Relaxed structures: P63/mmc TaS2(0001) on P63/mmc Ta2GaC(0001)

12 cells of TaS2(0001) on 13 of Ta2GaC(0001), with [1-100] along [7-5-20]; the film is strained by −3.0% and −3.0% in the plane and +2.5% along its normal. The learned potential PET-MAD placed the film on the substrate, for up to three pairs of terminations. DFT then relaxed up to 6 Å on each side of the interface, with the rest of the substrate held and the rest of the film rigid, and the same atoms of each slab alone.

The interface (26 C, 26 Ga, 48 S and 76 Ta atoms), relaxed in r2SCAN+rVV10:
176
Lattice="-3.0966 10.7269 0 -7.7415 -8.0451 0 0 0 36" pbc="T T F"
Ga -7.739 -6.258 6.549
Ga -6.191 -3.576 6.549
Ga -7.739 -0.894 6.549
Ga -4.643 -0.894 6.549
Ga -1.546 -0.894 6.549
Ga -9.288 1.788 6.549
Ga -6.191 1.788 6.549
Ga -3.094 1.788 6.549
Ga -7.739 4.469 6.549
Ga -4.643 4.469 6.549
Ga -1.546 4.469 6.549
Ga -6.191 7.151 6.549
Ga -3.094 7.151 6.549
Ta -7.74 -4.465 8.675
Ta -4.644 -4.465 8.675
Ta -9.288 -1.783 8.675
Ta -6.192 -1.783 8.675
Ta -3.095 -1.783 8.675
Ta -7.74 0.899 8.675
Ta -4.643 0.899 8.675
Ta -1.547 0.899 8.675
Ta -9.288 3.58 8.675
Ta -6.192 3.58 8.675
Ta -3.095 3.58 8.675
Ta -4.644 6.262 8.675
Ta -3.095 8.944 8.675
C -7.739 -8.042 9.911
C -6.191 -5.36 9.911
C -7.739 -2.678 9.911
C -4.643 -2.678 9.911
C -9.288 0.003 9.911
C -6.191 0.003 9.911
C -3.095 0.003 9.911
C -7.739 2.685 9.911
C -4.643 2.685 9.911
C -1.546 2.685 9.911
C -6.191 5.367 9.911
C -3.095 5.367 9.911
C -4.643 8.049 9.911
Ta -7.741 -6.253 11.168
Ta -6.193 -3.571 11.168
Ta -7.741 -0.89 11.168
Ta -4.645 -0.89 11.168
Ta -1.548 -0.89 11.168
Ta -9.29 1.792 11.168
Ta -6.193 1.792 11.168
Ta -3.097 1.792 11.168
Ta -7.741 4.474 11.168
Ta -4.645 4.474 11.168
Ta -1.548 4.474 11.168
Ta -6.193 7.156 11.168
Ta -3.097 7.156 11.168
Ga -7.741 -4.469 13.321
Ga -4.645 -4.469 13.321
Ga -9.29 -1.788 13.321
Ga -6.193 -1.788 13.321
Ga -3.097 -1.788 13.321
Ga -7.741 0.894 13.321
Ga -4.645 0.894 13.321
Ga -1.548 0.894 13.321
Ga -9.29 3.576 13.321
Ga -6.193 3.576 13.321
Ga -3.097 3.576 13.321
Ga -4.645 6.257 13.321
Ga -3.097 8.939 13.321
Ta -1.544 -0.867 15.442
Ta -6.217 7.143 15.447
Ta -3.075 7.14 15.447
Ta -7.736 -6.228 15.487
Ta -6.213 -3.578 15.491
Ta -7.706 -0.891 15.486
Ta -4.65 -0.853 15.478
Ta -9.251 1.78 15.483
Ta -6.188 1.79 15.517
Ta -3.112 1.832 15.476
Ta -7.758 4.443 15.485
Ta -4.674 4.45 15.482
Ta -1.532 4.469 15.484
C -4.645 8.048 16.62
C -7.739 -8.039 16.678
C -4.643 -2.677 16.68
C -9.27 0.01 16.715
C -3.117 0.012 16.699
C -6.195 5.343 16.718
C -3.098 5.364 16.686
C -6.188 -5.388 16.763
C -7.721 -2.665 16.769
C -6.161 0.042 16.777
C -7.724 2.642 16.777
C -4.692 2.692 16.778
C -1.57 2.692 16.75
Ta -3.09 -1.83 17.844
Ta -1.597 0.879 17.849
Ta -4.609 6.29 17.845
Ta -3.138 8.959 17.842
Ta -4.612 -4.503 17.864
Ta -6.116 -1.756 17.922
Ta -9.276 -1.744 17.866
Ta -9.304 3.504 17.934
Ta -3.146 3.621 17.923
Ta -7.749 -4.476 17.953
Ta -7.721 0.819 18.064
Ta -4.579 0.949 18.055
Ta -6.268 3.599 18.072
S -7.224 -6.179 20.012
S -6.451 -3.16 20.005
S -5.785 -0.059 19.966
S -7.969 2.402 19.955
S -4.753 3.064 19.963
S -1.73 4.034 19.991
S -8.862 -0.845 20.112
S -2.521 0.803 20.116
S -7.111 5.461 20.112
S -3.288 -2.213 20.234
S -4.124 6.309 20.23
S -3.35 9.364 20.23
Ta -5.893 -4.918 21.712
Ta -8.225 -2.644 21.703
Ta -5.167 -1.772 21.718
Ta -7.493 0.513 21.65
Ta -4.385 1.305 21.652
Ta -1.287 2.257 21.711
Ta -9.762 2.731 21.706
Ta -6.624 3.599 21.651
Ta -3.567 4.463 21.714
Ta -2.048 -0.863 21.841
Ta -5.912 6.712 21.838
Ta -2.798 7.617 21.84
S -5.702 0.033 23.245
S -7.939 2.29 23.242
S -4.865 3.101 23.244
S -7.206 -6.226 23.278
S -6.437 -3.125 23.276
S -8.681 -0.863 23.312
S -2.599 0.964 23.314
S -1.763 4.045 23.279
S -7.216 5.318 23.313
S -3.389 -2.203 23.373
S -4.082 6.215 23.374
S -3.283 9.454 23.367
S -7.721 -4.447 26.275
S -4.625 -3.554 26.275
S -6.947 -1.319 26.275
S -3.851 -0.425 26.275
S -0.754 0.469 26.275
S -9.27 0.916 26.275
S -6.173 1.81 26.275
S -3.077 2.704 26.275
S -8.496 4.045 26.275
S -5.399 4.939 26.275
S -2.302 5.832 26.275
S -4.625 8.067 26.275
Ta -5.914 -4.892 27.854
Ta -8.236 -2.657 27.854
Ta -5.14 -1.763 27.854
Ta -2.043 -0.869 27.854
Ta -7.462 0.471 27.854
Ta -4.365 1.365 27.854
Ta -1.269 2.259 27.854
Ta -9.784 2.706 27.854
Ta -6.688 3.6 27.854
Ta -3.591 4.494 27.854
Ta -5.914 6.729 27.854
Ta -2.817 7.623 27.854
S -7.719 -4.445 29.443
S -4.623 -3.551 29.443
S -6.945 -1.316 29.443
S -3.849 -0.422 29.443
S -0.752 0.472 29.443
S -9.267 0.919 29.443
S -6.171 1.813 29.443
S -3.074 2.707 29.443
S -8.493 4.048 29.443
S -5.397 4.941 29.443
S -2.3 5.835 29.443
S -4.623 8.07 29.443

The strained slab of P63/mmc TaS2(0001) alone (48 S and 24 Ta atoms), relaxed in r2SCAN+rVV10:
72
Lattice="-3.0966 10.7269 0 -7.7415 -8.0451 0 0 0 22.4" pbc="T T F"
S -7.201 -6.234 6.534
S -6.427 -3.103 6.534
S -3.331 -2.21 6.535
S -8.75 -0.87 6.535
S -5.653 0.023 6.534
S -2.557 0.918 6.534
S -7.976 2.26 6.534
S -4.879 3.154 6.534
S -1.783 4.047 6.534
S -7.202 5.388 6.534
S -4.105 6.282 6.535
S -3.331 9.41 6.535
Ta -5.911 -4.891 8.125
Ta -8.234 -2.657 8.125
Ta -5.137 -1.763 8.125
Ta -2.04 -0.869 8.126
Ta -7.459 0.472 8.124
Ta -4.364 1.366 8.124
Ta -1.266 2.259 8.125
Ta -9.782 2.707 8.125
Ta -6.686 3.6 8.125
Ta -3.589 4.495 8.125
Ta -5.912 6.729 8.125
Ta -2.815 7.623 8.125
S -7.199 -6.231 9.704
S -6.425 -3.102 9.704
S -3.329 -2.208 9.704
S -8.747 -0.868 9.703
S -5.651 0.026 9.703
S -2.555 0.92 9.703
S -7.974 2.261 9.703
S -4.877 3.155 9.703
S -1.78 4.049 9.703
S -7.2 5.389 9.703
S -4.103 6.284 9.704
S -3.329 9.412 9.704
S -7.711 -4.435 12.698
S -4.614 -3.541 12.698
S -6.937 -1.307 12.698
S -3.84 -0.413 12.698
S -0.744 0.481 12.698
S -9.259 0.928 12.698
S -6.162 1.822 12.698
S -3.066 2.716 12.698
S -8.485 4.057 12.698
S -5.388 4.951 12.698
S -2.292 5.845 12.698
S -4.614 8.079 12.698
Ta -5.903 -4.88 14.277
Ta -8.226 -2.645 14.277
Ta -5.129 -1.751 14.277
Ta -2.032 -0.857 14.277
Ta -7.451 0.484 14.277
Ta -4.355 1.378 14.277
Ta -1.258 2.271 14.277
Ta -9.774 2.718 14.277
Ta -6.677 3.612 14.277
Ta -3.581 4.506 14.277
Ta -5.903 6.741 14.277
Ta -2.807 7.635 14.277
S -7.708 -4.433 15.866
S -4.612 -3.538 15.866
S -6.934 -1.304 15.866
S -3.838 -0.41 15.866
S -0.741 0.484 15.866
S -9.257 0.931 15.866
S -6.16 1.825 15.866
S -3.064 2.719 15.866
S -8.483 4.06 15.866
S -5.386 4.954 15.866
S -2.289 5.847 15.866
S -4.612 8.082 15.866
